Relaxed structures from a DFT study of Ta(NH2)Cp(CO) adsorbed on N-terminated ε-TaN(10-11)

They can include metastable forms and reference structures, such as a clean host or a free molecule. Learned potentials proposed many of the starting structures, and made any amorphous part.

A slab (C6H7N49OTa49), relaxed in rev-vdW-DF2 with the first 56 atoms held:
112
Lattice="10.7408 0 0 0 10.4199 0 0 0 27.5" pbc="T T F"
N 3.712 1.023 6
N 9.083 3.628 6
N 3.712 6.233 6
N 9.083 8.838 6
Ta 5.541 0 6.553
Ta 0.17 2.605 6.553
Ta 5.541 5.21 6.553
Ta 0.17 7.815 6.553
Ta 2.224 0 6.961
N 7.594 0.559 6.961
Ta 7.594 2.605 6.961
N 2.224 3.164 6.961
Ta 2.224 5.21 6.961
N 7.594 5.769 6.961
Ta 7.594 7.815 6.961
N 2.224 8.374 6.961
Ta 9.648 0 7.369
Ta 4.277 2.605 7.369
Ta 9.648 5.21 7.369
Ta 4.277 7.815 7.369
N 0.735 1.023 7.922
N 6.106 3.628 7.922
N 0.735 6.233 7.922
N 6.106 8.838 7.922
N 5.292 1.023 8.447
N 10.662 3.628 8.447
N 5.292 6.233 8.447
N 10.662 8.838 8.447
Ta 7.12 0 9
Ta 1.75 2.605 9
Ta 7.12 5.21 9
Ta 1.75 7.815 9
Ta 3.803 0 9.408
N 9.174 0.559 9.408
Ta 9.174 2.605 9.408
N 3.803 3.164 9.408
Ta 3.803 5.21 9.408
N 9.174 5.769 9.408
Ta 9.174 7.815 9.408
N 3.803 8.374 9.408
Ta 0.486 0 9.816
Ta 5.857 2.605 9.816
Ta 0.486 5.21 9.816
Ta 5.857 7.815 9.816
N 2.315 1.023 10.369
N 7.685 3.628 10.369
N 2.315 6.233 10.369
N 7.685 8.838 10.369
N 6.872 1.023 10.894
N 1.501 3.628 10.894
N 6.872 6.233 10.894
N 1.501 8.838 10.894
Ta 8.7 0 11.447
Ta 3.33 2.605 11.447
Ta 8.7 5.21 11.447
Ta 3.33 7.815 11.447
Ta 5.395 5.188 11.846
N 0.022 5.769 11.84
Ta 0.027 7.806 11.843
N 5.381 8.364 11.845
N 0.004 0.562 11.851
Ta 0.012 2.601 11.867
N 5.389 3.148 11.867
Ta 5.389 10.408 11.857
Ta 7.454 2.618 12.28
Ta 2.079 5.201 12.262
Ta 7.43 7.808 12.261
Ta 2.068 10.403 12.285
N 3.892 1.014 12.819
N 9.26 3.665 12.777
N 3.913 6.22 12.788
N 9.27 8.828 12.786
N 8.418 6.223 13.327
N 3.08 8.811 13.334
N 8.414 1.002 13.387
N 3.025 3.574 13.354
Ta 5.005 2.609 13.939
Ta 10.358 5.251 13.902
Ta 4.981 7.806 13.925
Ta 10.283 10.412 13.906
N 1.579 0.519 14.341
Ta 1.459 2.586 14.311
N 7.005 3.235 14.308
Ta 6.866 5.225 14.269
N 1.659 5.79 14.308
Ta 1.564 7.79 14.258
N 7.003 8.354 14.335
Ta 6.843 10.374 14.254
Ta 3.727 5.226 14.594
Ta 9.094 7.835 14.58
Ta 9.135 2.633 14.657
Ta 3.701 10.394 14.696
N 5.412 0.967 15.136
N 0.04 3.698 15.117
N 5.362 6.174 15.172
N 0.056 8.771 15.185
C 10.198 1.114 15.899
Ta 0.95 10.191 16.427
O 9.117 1.679 16.468
N 3.046 0.407 16.705
H 3.244 1.384 16.942
H 3.564 10.254 17.379
H 10.515 7.579 17.661
H 8.936 9.789 17.758
C 0.057 8.563 18.029
C 9.973 9.712 18.075
C 1.354 8.924 18.484
C 0.012 0.375 18.592
H 2.211 8.259 18.557
H 10.399 1.392 18.733
C 1.305 10.3 18.861
H 2.134 0.463 19.253

A slab (C6H7N49OTa49), relaxed in rev-vdW-DF2 with the first 56 atoms held:
112
Lattice="10.7408 0 0 0 10.4199 0 0 0 27.5" pbc="T T F"
N 3.712 1.023 6
N 9.083 3.628 6
N 3.712 6.233 6
N 9.083 8.838 6
Ta 5.541 0 6.553
Ta 0.17 2.605 6.553
Ta 5.541 5.21 6.553
Ta 0.17 7.815 6.553
Ta 2.224 0 6.961
N 7.594 0.559 6.961
Ta 7.594 2.605 6.961
N 2.224 3.164 6.961
Ta 2.224 5.21 6.961
N 7.594 5.769 6.961
Ta 7.594 7.815 6.961
N 2.224 8.374 6.961
Ta 9.648 0 7.369
Ta 4.277 2.605 7.369
Ta 9.648 5.21 7.369
Ta 4.277 7.815 7.369
N 0.735 1.023 7.922
N 6.106 3.628 7.922
N 0.735 6.233 7.922
N 6.106 8.838 7.922
N 5.292 1.023 8.447
N 10.662 3.628 8.447
N 5.292 6.233 8.447
N 10.662 8.838 8.447
Ta 7.12 0 9
Ta 1.75 2.605 9
Ta 7.12 5.21 9
Ta 1.75 7.815 9
Ta 3.803 0 9.408
N 9.174 0.559 9.408
Ta 9.174 2.605 9.408
N 3.803 3.164 9.408
Ta 3.803 5.21 9.408
N 9.174 5.769 9.408
Ta 9.174 7.815 9.408
N 3.803 8.374 9.408
Ta 0.486 0 9.816
Ta 5.857 2.605 9.816
Ta 0.486 5.21 9.816
Ta 5.857 7.815 9.816
N 2.315 1.023 10.369
N 7.685 3.628 10.369
N 2.315 6.233 10.369
N 7.685 8.838 10.369
N 6.872 1.023 10.894
N 1.501 3.628 10.894
N 6.872 6.233 10.894
N 1.501 8.838 10.894
Ta 8.7 0 11.447
Ta 3.33 2.605 11.447
Ta 8.7 5.21 11.447
Ta 3.33 7.815 11.447
Ta 0.016 2.595 11.844
Ta 0.015 7.812 11.85
N 5.383 8.375 11.848
N 0.017 0.552 11.857
N 5.386 3.158 11.86
Ta 5.389 5.204 11.864
N 0.011 5.776 11.857
Ta 5.386 10.415 11.855
Ta 2.078 0.007 12.261
Ta 7.444 2.601 12.259
Ta 2.068 5.213 12.259
Ta 7.432 7.808 12.279
N 3.886 1.03 12.797
N 9.273 3.627 12.786
N 3.905 6.243 12.805
N 9.28 8.834 12.805
N 8.421 1.002 13.335
N 3.038 3.59 13.328
N 8.4 6.192 13.348
N 3.06 8.818 13.332
Ta 4.986 2.585 13.924
Ta 10.329 5.236 13.925
Ta 4.958 7.826 13.908
Ta 10.366 10.418 13.944
N 1.606 0.622 14.266
Ta 1.478 2.617 14.252
N 7.002 3.197 14.311
Ta 6.859 5.202 14.286
N 1.603 5.786 14.27
N 6.991 8.394 14.327
Ta 6.866 10.407 14.255
Ta 1.633 7.798 14.44
Ta 9.091 2.642 14.59
Ta 3.658 5.165 14.622
Ta 9.139 7.84 14.61
Ta 3.642 10.396 14.713
N 5.376 0.938 15.136
N 10.735 3.591 15.166
N 0.022 8.785 15.188
N 5.401 6.236 15.306
C 3.196 8.649 16.12
O 3.107 9.925 16.588
H 1.964 5.279 16.729
N 2.99 5.257 16.756
Ta 4.198 6.996 16.773
H 3.265 4.48 17.362
H 7.136 7.432 17.41
H 5.539 9.616 17.672
C 6.202 7.487 17.968
C 5.367 8.63 18.1
C 5.573 6.397 18.639
H 5.96 5.382 18.707
C 4.222 8.248 18.86
H 3.381 8.898 19.089
C 4.35 6.876 19.196
H 3.631 6.287 19.76

A slab (C6H7N49OTa49), relaxed in rev-vdW-DF2 with the first 56 atoms held:
112
Lattice="10.7408 0 0 0 10.4199 0 0 0 27.5" pbc="T T F"
N 3.712 1.023 6
N 9.083 3.628 6
N 3.712 6.233 6
N 9.083 8.838 6
Ta 5.541 0 6.553
Ta 0.17 2.605 6.553
Ta 5.541 5.21 6.553
Ta 0.17 7.815 6.553
Ta 2.224 0 6.961
N 7.594 0.559 6.961
Ta 7.594 2.605 6.961
N 2.224 3.164 6.961
Ta 2.224 5.21 6.961
N 7.594 5.769 6.961
Ta 7.594 7.815 6.961
N 2.224 8.374 6.961
Ta 9.648 0 7.369
Ta 4.277 2.605 7.369
Ta 9.648 5.21 7.369
Ta 4.277 7.815 7.369
N 0.735 1.023 7.922
N 6.106 3.628 7.922
N 0.735 6.233 7.922
N 6.106 8.838 7.922
N 5.292 1.023 8.447
N 10.662 3.628 8.447
N 5.292 6.233 8.447
N 10.662 8.838 8.447
Ta 7.12 0 9
Ta 1.75 2.605 9
Ta 7.12 5.21 9
Ta 1.75 7.815 9
Ta 3.803 0 9.408
N 9.174 0.559 9.408
Ta 9.174 2.605 9.408
N 3.803 3.164 9.408
Ta 3.803 5.21 9.408
N 9.174 5.769 9.408
Ta 9.174 7.815 9.408
N 3.803 8.374 9.408
Ta 0.486 0 9.816
Ta 5.857 2.605 9.816
Ta 0.486 5.21 9.816
Ta 5.857 7.815 9.816
N 2.315 1.023 10.369
N 7.685 3.628 10.369
N 2.315 6.233 10.369
N 7.685 8.838 10.369
N 6.872 1.023 10.894
N 1.501 3.628 10.894
N 6.872 6.233 10.894
N 1.501 8.838 10.894
Ta 8.7 0 11.447
Ta 3.33 2.605 11.447
Ta 8.7 5.21 11.447
Ta 3.33 7.815 11.447
N 0.012 5.77 11.848
Ta 5.387 10.41 11.844
N 0.015 0.553 11.86
Ta 0.019 2.599 11.864
N 5.381 3.171 11.857
Ta 5.386 5.207 11.85
Ta 0.016 7.809 11.855
N 5.387 8.367 11.857
Ta 7.438 2.608 12.259
Ta 2.062 5.203 12.279
Ta 7.449 7.822 12.261
Ta 2.073 10.416 12.259
N 3.903 1.022 12.786
N 9.275 3.638 12.805
N 3.909 6.229 12.806
N 9.257 8.845 12.797
N 8.409 0.985 13.328
N 3.03 3.587 13.348
N 8.431 6.213 13.332
N 3.051 8.817 13.335
Ta 4.958 2.631 13.925
Ta 10.328 5.22 13.909
Ta 4.996 7.813 13.944
Ta 10.357 10.4 13.923
Ta 6.848 0.012 14.252
N 1.632 0.592 14.311
Ta 1.489 2.596 14.287
N 6.974 3.181 14.27
N 1.62 5.788 14.327
Ta 1.495 7.802 14.255
N 6.977 8.437 14.267
Ta 7.004 5.193 14.44
Ta 3.721 0.037 14.59
Ta 9.027 2.559 14.622
Ta 3.769 5.235 14.61
Ta 9.012 7.792 14.713
N 0.006 8.753 15.135
N 5.365 0.986 15.166
N 5.392 6.18 15.188
N 0.031 3.629 15.307
C 8.573 6.045 16.118
O 8.488 7.319 16.59
H 7.333 2.671 16.726
N 8.358 2.65 16.756
Ta 9.568 4.387 16.773
H 8.633 1.872 17.361
H 1.77 4.786 17.421
H 0.202 6.994 17.662
C 0.834 4.857 17.973
C 0.015 6.013 18.095
C 0.188 3.78 18.648
H 0.56 2.76 18.723
C 9.602 5.651 18.853
H 8.77 6.314 19.076
C 9.71 4.28 19.198
H 8.98 3.704 19.762

A slab (C6H7N49OTa49), relaxed in rev-vdW-DF2 with the first 56 atoms held:
112
Lattice="10.7408 0 0 0 10.4199 0 0 0 27.5" pbc="T T F"
N 3.712 1.023 6
N 9.083 3.628 6
N 3.712 6.233 6
N 9.083 8.838 6
Ta 5.541 0 6.553
Ta 0.17 2.605 6.553
Ta 5.541 5.21 6.553
Ta 0.17 7.815 6.553
Ta 2.224 0 6.961
N 7.594 0.559 6.961
Ta 7.594 2.605 6.961
N 2.224 3.164 6.961
Ta 2.224 5.21 6.961
N 7.594 5.769 6.961
Ta 7.594 7.815 6.961
N 2.224 8.374 6.961
Ta 9.648 0 7.369
Ta 4.277 2.605 7.369
Ta 9.648 5.21 7.369
Ta 4.277 7.815 7.369
N 0.735 1.023 7.922
N 6.106 3.628 7.922
N 0.735 6.233 7.922
N 6.106 8.838 7.922
N 5.292 1.023 8.447
N 10.662 3.628 8.447
N 5.292 6.233 8.447
N 10.662 8.838 8.447
Ta 7.12 0 9
Ta 1.75 2.605 9
Ta 7.12 5.21 9
Ta 1.75 7.815 9
Ta 3.803 0 9.408
N 9.174 0.559 9.408
Ta 9.174 2.605 9.408
N 3.803 3.164 9.408
Ta 3.803 5.21 9.408
N 9.174 5.769 9.408
Ta 9.174 7.815 9.408
N 3.803 8.374 9.408
Ta 0.486 0 9.816
Ta 5.857 2.605 9.816
Ta 0.486 5.21 9.816
Ta 5.857 7.815 9.816
N 2.315 1.023 10.369
N 7.685 3.628 10.369
N 2.315 6.233 10.369
N 7.685 8.838 10.369
N 6.872 1.023 10.894
N 1.501 3.628 10.894
N 6.872 6.233 10.894
N 1.501 8.838 10.894
Ta 8.7 0 11.447
Ta 3.33 2.605 11.447
Ta 8.7 5.21 11.447
Ta 3.33 7.815 11.447
N 0.012 0.56 11.848
Ta 5.387 5.2 11.844
Ta 0.016 2.599 11.855
N 5.387 3.157 11.857
N 0.016 5.763 11.86
Ta 0.019 7.809 11.864
N 5.381 8.381 11.857
Ta 5.386 10.417 11.85
Ta 7.449 2.612 12.261
Ta 2.073 5.206 12.259
Ta 7.438 7.818 12.259
Ta 2.061 10.413 12.28
N 3.909 1.018 12.806
N 9.257 3.635 12.796
N 3.903 6.232 12.786
N 9.275 8.848 12.805
N 8.43 1.003 13.331
N 3.051 3.607 13.335
N 8.408 6.194 13.328
N 3.03 8.797 13.348
Ta 10.328 0.01 13.911
Ta 4.996 2.603 13.944
Ta 10.357 5.19 13.923
Ta 4.958 7.841 13.925
N 1.62 0.578 14.328
Ta 1.496 2.592 14.254
N 6.978 3.226 14.268
Ta 6.849 5.222 14.252
N 1.632 5.803 14.311
Ta 1.488 7.806 14.286
N 6.974 8.391 14.269
Ta 7.004 10.404 14.439
Ta 3.768 0.025 14.611
Ta 3.721 5.247 14.59
Ta 9.027 7.769 14.622
Ta 9.013 2.582 14.712
N 0.007 3.543 15.134
N 5.392 0.97 15.189
N 5.365 6.196 15.166
N 0.03 8.837 15.308
C 8.579 0.835 16.116
O 8.497 2.109 16.59
H 7.327 7.883 16.72
N 8.352 7.86 16.754
Ta 9.567 9.593 16.775
H 8.622 7.083 17.362
H 1.775 9.862 17.466
H 0.315 1.732 17.628
C 0.834 9.994 17.998
C 0.072 0.771 18.079
C 0.122 8.967 18.686
C 9.63 0.486 18.825
H 0.442 7.932 18.794
H 8.829 1.195 19.017
C 9.663 9.54 19.203
H 8.896 9.015 19.768

A slab (C6H7N49OTa49), relaxed in rev-vdW-DF2 with the first 56 atoms held:
112
Lattice="10.7408 0 0 0 10.4199 0 0 0 27.5" pbc="T T F"
N 3.712 1.023 6
N 9.083 3.628 6
N 3.712 6.233 6
N 9.083 8.838 6
Ta 5.541 0 6.553
Ta 0.17 2.605 6.553
Ta 5.541 5.21 6.553
Ta 0.17 7.815 6.553
Ta 2.224 0 6.961
N 7.594 0.559 6.961
Ta 7.594 2.605 6.961
N 2.224 3.164 6.961
Ta 2.224 5.21 6.961
N 7.594 5.769 6.961
Ta 7.594 7.815 6.961
N 2.224 8.374 6.961
Ta 9.648 0 7.369
Ta 4.277 2.605 7.369
Ta 9.648 5.21 7.369
Ta 4.277 7.815 7.369
N 0.735 1.023 7.922
N 6.106 3.628 7.922
N 0.735 6.233 7.922
N 6.106 8.838 7.922
N 5.292 1.023 8.447
N 10.662 3.628 8.447
N 5.292 6.233 8.447
N 10.662 8.838 8.447
Ta 7.12 0 9
Ta 1.75 2.605 9
Ta 7.12 5.21 9
Ta 1.75 7.815 9
Ta 3.803 0 9.408
N 9.174 0.559 9.408
Ta 9.174 2.605 9.408
N 3.803 3.164 9.408
Ta 3.803 5.21 9.408
N 9.174 5.769 9.408
Ta 9.174 7.815 9.408
N 3.803 8.374 9.408
Ta 0.486 0 9.816
Ta 5.857 2.605 9.816
Ta 0.486 5.21 9.816
Ta 5.857 7.815 9.816
N 2.315 1.023 10.369
N 7.685 3.628 10.369
N 2.315 6.233 10.369
N 7.685 8.838 10.369
N 6.872 1.023 10.894
N 1.501 3.628 10.894
N 6.872 6.233 10.894
N 1.501 8.838 10.894
Ta 8.7 0 11.447
Ta 3.33 2.605 11.447
Ta 8.7 5.21 11.447
Ta 3.33 7.815 11.447
N 0.012 5.77 11.848
Ta 5.387 10.41 11.844
N 0.015 0.553 11.86
Ta 0.019 2.599 11.864
N 5.381 3.171 11.856
Ta 5.386 5.207 11.85
Ta 0.016 7.809 11.855
N 5.387 8.367 11.857
Ta 7.438 2.608 12.259
Ta 2.062 5.203 12.279
Ta 7.449 7.822 12.261
Ta 2.073 10.416 12.26
N 3.903 1.022 12.786
N 9.275 3.638 12.805
N 3.909 6.228 12.806
N 9.257 8.845 12.797
N 8.408 0.984 13.328
N 3.03 3.587 13.348
N 8.431 6.212 13.332
N 3.051 8.816 13.335
Ta 4.958 2.631 13.925
Ta 10.328 5.22 13.909
Ta 4.996 7.812 13.944
Ta 10.357 10.4 13.923
Ta 6.848 0.012 14.252
N 1.632 0.593 14.311
Ta 1.488 2.597 14.287
N 6.973 3.181 14.269
N 1.62 5.788 14.327
Ta 1.495 7.802 14.255
N 6.977 8.437 14.267
Ta 7.004 5.193 14.44
Ta 3.72 0.037 14.59
Ta 9.027 2.559 14.621
Ta 3.768 5.234 14.61
Ta 9.011 7.792 14.713
N 0.005 8.752 15.136
N 5.364 0.986 15.166
N 5.392 6.18 15.188
N 0.03 3.63 15.308
C 8.57 6.045 16.12
O 8.482 7.319 16.59
H 7.331 2.669 16.724
N 8.356 2.648 16.753
Ta 9.563 4.386 16.773
H 8.631 1.87 17.359
H 1.756 4.842 17.421
H 0.139 7.008 17.697
C 0.821 4.883 17.977
C 10.716 6.017 18.117
C 0.201 3.782 18.637
H 0.596 2.77 18.696
C 9.573 5.619 18.872
H 8.726 6.258 19.107
C 9.713 4.245 19.196
H 8.999 3.644 19.754
